Relaxed structures: K2HfH6

In K2HfH6, one K atom in 12 was replaced by Na, Rb or Cs. All runs used one cell of 54 atoms, in which the atoms and the lattice relaxed.

Na substituting for K in K2HfH6 (P-62m), 1 in 12, relaxed in HSE06:
{"group": "R3", "cell": {"a": 10.909, "c": 19.574}, "sites": [["H", "9b", 0.0612, 0.5965, 0.6665], ["H", "9b", 0.0619, 0.7951, 0.6667], ["H", "9b", 0.0631, 0.6, 0.4999], ["H", "9b", 0.0647, 0.5976, 0.8323], ["H", "9b", 0.0649, 0.7984, 0.5012], ["H", "9b", 0.0665, 0.805, 0.3335], ["H", "9b", 0.2023, 0.766, 0.5839], ["H", "9b", 0.2028, 0.7661, 0.749], ["H", "9b", 0.2065, 0.7713, 0.4171], ["H", "9b", 0.2075, 0.7725, 0.2504], ["H", "9b", 0.2105, 0.7662, 0.9173], ["H", "9b", 0.2111, 0.7673, 0.0822], ["Hf", "9b", 0.0014, 0.6711, 0.2501], ["Hf", "9b", 0.0036, "2/3", 0.0832], ["K", "3a", 0, 0, 0.0002], ["K", "3a", 0, 0, 0.1665], ["K", "3a", 0, 0, 0.4997], ["K", "3a", 0, 0, 0.6665], ["K", "3a", 0, 0, 0.8336], ["K", "9b", 0, 0.3338, 0.3334], ["K", "9b", 0.0008, 0.334, 0.5], ["Na", "3a", 0, 0, 0.3331]]}

Na substituting for K in K2HfH6 (P-62m), 1 in 12, relaxed in PBEsol:
{"group": "R3", "cell": {"a": 10.786, "c": 19.396}, "sites": [["H", "9b", 0.0615, 0.5965, 0.6665], ["H", "9b", 0.062, 0.7953, 0.6667], ["H", "9b", 0.0633, 0.6, 0.4998], ["H", "9b", 0.0649, 0.5975, 0.8323], ["H", "9b", 0.0651, 0.7987, 0.5013], ["H", "9b", 0.0666, 0.8051, 0.3335], ["H", "9b", 0.2037, 0.7666, 0.5839], ["H", "9b", 0.2041, 0.7668, 0.7491], ["H", "9b", 0.2079, 0.772, 0.417], ["H", "9b", 0.2089, 0.7731, 0.2505], ["H", "9b", 0.212, 0.7674, 0.9173], ["H", "9b", 0.2125, 0.7684, 0.0822], ["Hf", "9b", 0, 0.6704, 0.4165], ["Hf", "9b", 0.0013, 0.6711, 0.2501], ["K", "3a", 0, 0, 0.0002], ["K", "3a", 0, 0, 0.1665], ["K", "3a", 0, 0, 0.4998], ["K", "3a", 0, 0, 0.6665], ["K", "3a", 0, 0, 0.8336], ["K", "9b", 0, 0.3339, 0.3334], ["K", "9b", 0.0008, 0.334, 0.5], ["Na", "3a", 0, 0, 0.3331]]}

Na substituting for K in K2HfH6 (P-62m), 1 in 12, relaxed in r2SCAN:
{"group": "R3", "cell": {"a": 10.869, "c": 19.508}, "sites": [["H", "9b", 0.0614, 0.5966, 0.6665], ["H", "9b", 0.0618, 0.7951, 0.6667], ["H", "9b", 0.0632, 0.5999, 0.4999], ["H", "9b", 0.0648, 0.5975, 0.8323], ["H", "9b", 0.0649, 0.7985, 0.5012], ["H", "9b", 0.0665, 0.8051, 0.3335], ["H", "9b", 0.2025, 0.7661, 0.5839], ["H", "9b", 0.2029, 0.7663, 0.749], ["H", "9b", 0.2066, 0.7714, 0.4171], ["H", "9b", 0.2076, 0.7726, 0.2505], ["H", "9b", 0.2109, 0.7664, 0.9173], ["H", "9b", 0.2114, 0.7674, 0.0822], ["Hf", "9b", 0, 0.6704, 0.4165], ["Hf", "9b", 0.0013, 0.6711, 0.2501], ["K", "3a", 0, 0, 0.0001], ["K", "3a", 0, 0, 0.1663], ["K", "3a", 0, 0, 0.5], ["K", "3a", 0, 0, 0.6666], ["K", "3a", 0, 0, 0.8336], ["K", "9b", 0, 0.334, 0.3334], ["K", "9b", 0.0008, 0.334, 0.5], ["Na", "3a", 0, 0, 0.3332]]}

Rb substituting for K in K2HfH6 (P-62m), 1 in 12, relaxed in HSE06:
{"group": "R3", "cell": {"a": 11.029, "c": 19.631}, "sites": [["H", "9b", 0.0622, 0.6017, 0.9999], ["H", "9b", 0.063, 0.798, 0.0001], ["H", "9b", 0.0635, 0.7965, 0.1673], ["H", "9b", 0.065, 0.7989, 0.8334], ["H", "9b", 0.065, 0.6007, 0.166], ["H", "9b", 0.0651, 0.5988, 0.3333], ["H", "9b", 0.202, 0.7708, 0.0839], ["H", "9b", 0.2024, 0.7715, 0.9164], ["H", "9b", 0.2041, 0.7677, 0.2498], ["H", "9b", 0.2047, 0.7683, 0.4164], ["H", "9b", 0.2069, 0.7713, 0.7505], ["H", "9b", 0.2071, 0.7713, 0.583], ["Hf", "9b", 0.0021, 0.6688, 0.7501], ["Hf", "9b", 0.0026, 0.6684, 0.5833], ["K", "3a", 0, 0, 0.1662], ["K", "3a", 0, 0, 0.5007], ["K", "3a", 0, 0, 0.6668], ["K", "3a", 0, 0, 0.8331], ["K", "3a", 0, 0, 0.9997], ["K", "9b", 0, 0.3337, 0.8333], ["K", "9b", 0.0004, 0.3337, 0], ["Rb", "3a", 0, 0, 0.3334]]}

Rb substituting for K in K2HfH6 (P-62m), 1 in 12, relaxed in PBEsol:
{"group": "R3", "cell": {"a": 10.9, "c": 19.448}, "sites": [["H", "9b", 0.0621, 0.6014, 0.9999], ["H", "9b", 0.0633, 0.7982, 0.0001], ["H", "9b", 0.0637, 0.7968, 0.1673], ["H", "9b", 0.0652, 0.7992, 0.8334], ["H", "9b", 0.0652, 0.6006, 0.1659], ["H", "9b", 0.0653, 0.5986, 0.3333], ["H", "9b", 0.2035, 0.7715, 0.084], ["H", "9b", 0.2038, 0.772, 0.9164], ["H", "9b", 0.2056, 0.7684, 0.2498], ["H", "9b", 0.2062, 0.769, 0.4164], ["H", "9b", 0.2084, 0.7721, 0.7505], ["H", "9b", 0.2087, 0.7721, 0.583], ["Hf", "9b", 0.0022, 0.6688, 0.7501], ["Hf", "9b", 0.0026, 0.6685, 0.5833], ["K", "3a", 0, 0, 0.1663], ["K", "3a", 0, 0, 0.5005], ["K", "3a", 0, 0, 0.6668], ["K", "3a", 0, 0, 0.8332], ["K", "3a", 0, 0, 0.9997], ["K", "9b", 0, 0.3337, 0.8333], ["K", "9b", 0.0005, 0.3339, 0], ["Rb", "3a", 0, 0, 0.3334]]}

Rb substituting for K in K2HfH6 (P-62m), 1 in 12, relaxed in r2SCAN:
{"group": "R3", "cell": {"a": 10.99, "c": 19.561}, "sites": [["H", "9b", 0.0621, 0.6016, 0.3333], ["H", "9b", 0.0632, 0.7981, 0.3335], ["H", "9b", 0.0636, 0.7966, 0.5006], ["H", "9b", 0.0651, 0.799, 0.1667], ["H", "9b", 0.0651, 0.6006, 0.4993], ["H", "9b", 0.0652, 0.5986, 0.6666], ["H", "9b", 0.2021, 0.7709, 0.4173], ["H", "9b", 0.2025, 0.7715, 0.2497], ["H", "9b", 0.2043, 0.7678, 0.5831], ["H", "9b", 0.2049, 0.7684, 0.7497], ["H", "9b", 0.2071, 0.7713, 0.0838], ["H", "9b", 0.2074, 0.7714, 0.9163], ["Hf", "9b", 0.0022, 0.6688, 0.0834], ["Hf", "9b", 0.0026, 0.6684, 0.9166], ["K", "3a", 0, 0, 0.0001], ["K", "3a", 0, 0, 0.1665], ["K", "3a", 0, 0, 0.3331], ["K", "3a", 0, 0, 0.4996], ["K", "3a", 0, 0, 0.8339], ["K", "9b", 0, 0.3328, 0.6667], ["K", "9b", 0, 0.3337, 0.1667], ["Rb", "3a", 0, 0, 0.6667]]}

Cs substituting for K in K2HfH6 (P-62m), 1 in 12, relaxed in HSE06:
{"group": "R3", "cell": {"a": 11.095, "c": 19.665}, "sites": [["Cs", "3a", 0, 0, 0.6668], ["H", "9b", 0.0579, 0.6034, 0.3331], ["H", "9b", 0.0587, 0.7979, 0.3336], ["H", "9b", 0.0601, 0.7944, 0.5016], ["H", "9b", 0.064, 0.8001, 0.1667], ["H", "9b", 0.0644, 0.6005, 0.4983], ["H", "9b", 0.0645, 0.5956, 0.6665], ["H", "9b", 0.1971, 0.7731, 0.4178], ["H", "9b", 0.1981, 0.7747, 0.2498], ["H", "9b", 0.2021, 0.7654, 0.583], ["H", "9b", 0.2037, 0.7668, 0.7492], ["H", "9b", 0.209, 0.7743, 0.0846], ["H", "9b", 0.2096, 0.7742, 0.9157], ["Hf", "9b", 0.0053, 0.6718, 0.0835], ["Hf", "9b", 0.0063, 0.6708, 0.9165], ["K", "3a", 0, 0, 0.0006], ["K", "3a", 0, 0, 0.1661], ["K", "3a", 0, 0, 0.3323], ["K", "3a", 0, 0, 0.4978], ["K", "3a", 0, 0, 0.8358], ["K", "9b", 0.0001, 0.3342, 0.1667], ["K", "9b", 0.0012, 0.3345, 0.3334]]}

Cs substituting for K in K2HfH6 (P-62m), 1 in 12, relaxed in PBEsol:
{"group": "R3", "cell": {"a": 10.962, "c": 19.477}, "sites": [["Cs", "3a", 0, 0, 0.6668], ["H", "9b", 0.0577, 0.6028, 0.3332], ["H", "9b", 0.0591, 0.798, 0.3336], ["H", "9b", 0.0603, 0.7947, 0.5016], ["H", "9b", 0.0642, 0.8005, 0.1669], ["H", "9b", 0.0646, 0.5954, 0.6665], ["H", "9b", 0.0646, 0.6004, 0.4982], ["H", "9b", 0.1985, 0.7736, 0.4179], ["H", "9b", 0.1994, 0.7749, 0.2497], ["H", "9b", 0.2037, 0.7663, 0.5829], ["H", "9b", 0.2052, 0.7675, 0.7493], ["H", "9b", 0.2107, 0.7752, 0.0845], ["H", "9b", 0.2113, 0.7751, 0.9158], ["Hf", "9b", 0.0054, 0.672, 0.0835], ["Hf", "9b", 0.0064, 0.671, 0.9165], ["K", "3a", 0, 0, 0.0005], ["K", "3a", 0, 0, 0.1662], ["K", "3a", 0, 0, 0.3325], ["K", "3a", 0, 0, 0.4983], ["K", "3a", 0, 0, 0.8353], ["K", "9b", 0.0001, 0.3342, 0.1667], ["K", "9b", 0.0016, 0.3349, 0.3334]]}

Cs substituting for K in K2HfH6 (P-62m), 1 in 12, relaxed in r2SCAN:
{"group": "R3", "cell": {"a": 11.057, "c": 19.598}, "sites": [["Cs", "3a", 0, 0, 0.6668], ["H", "9b", 0.0575, 0.6031, 0.3331], ["H", "9b", 0.0591, 0.7979, 0.3336], ["H", "9b", 0.0602, 0.7945, 0.5016], ["H", "9b", 0.0641, 0.8002, 0.1668], ["H", "9b", 0.0644, 0.6003, 0.4983], ["H", "9b", 0.0645, 0.5953, 0.6666], ["H", "9b", 0.1971, 0.7732, 0.418], ["H", "9b", 0.198, 0.7746, 0.2496], ["H", "9b", 0.2024, 0.7656, 0.5829], ["H", "9b", 0.2039, 0.767, 0.7493], ["H", "9b", 0.2093, 0.7743, 0.0845], ["H", "9b", 0.2099, 0.7742, 0.9158], ["Hf", "9b", 0.0053, 0.6719, 0.0835], ["Hf", "9b", 0.0063, 0.6709, 0.9165], ["K", "3a", 0, 0, 0.0005], ["K", "3a", 0, 0, 0.1662], ["K", "3a", 0, 0, 0.3325], ["K", "3a", 0, 0, 0.4981], ["K", "3a", 0, 0, 0.8355], ["K", "9b", 0.0001, 0.3342, 0.1667], ["K", "9b", 0.0015, 0.3348, 0.3334]]}
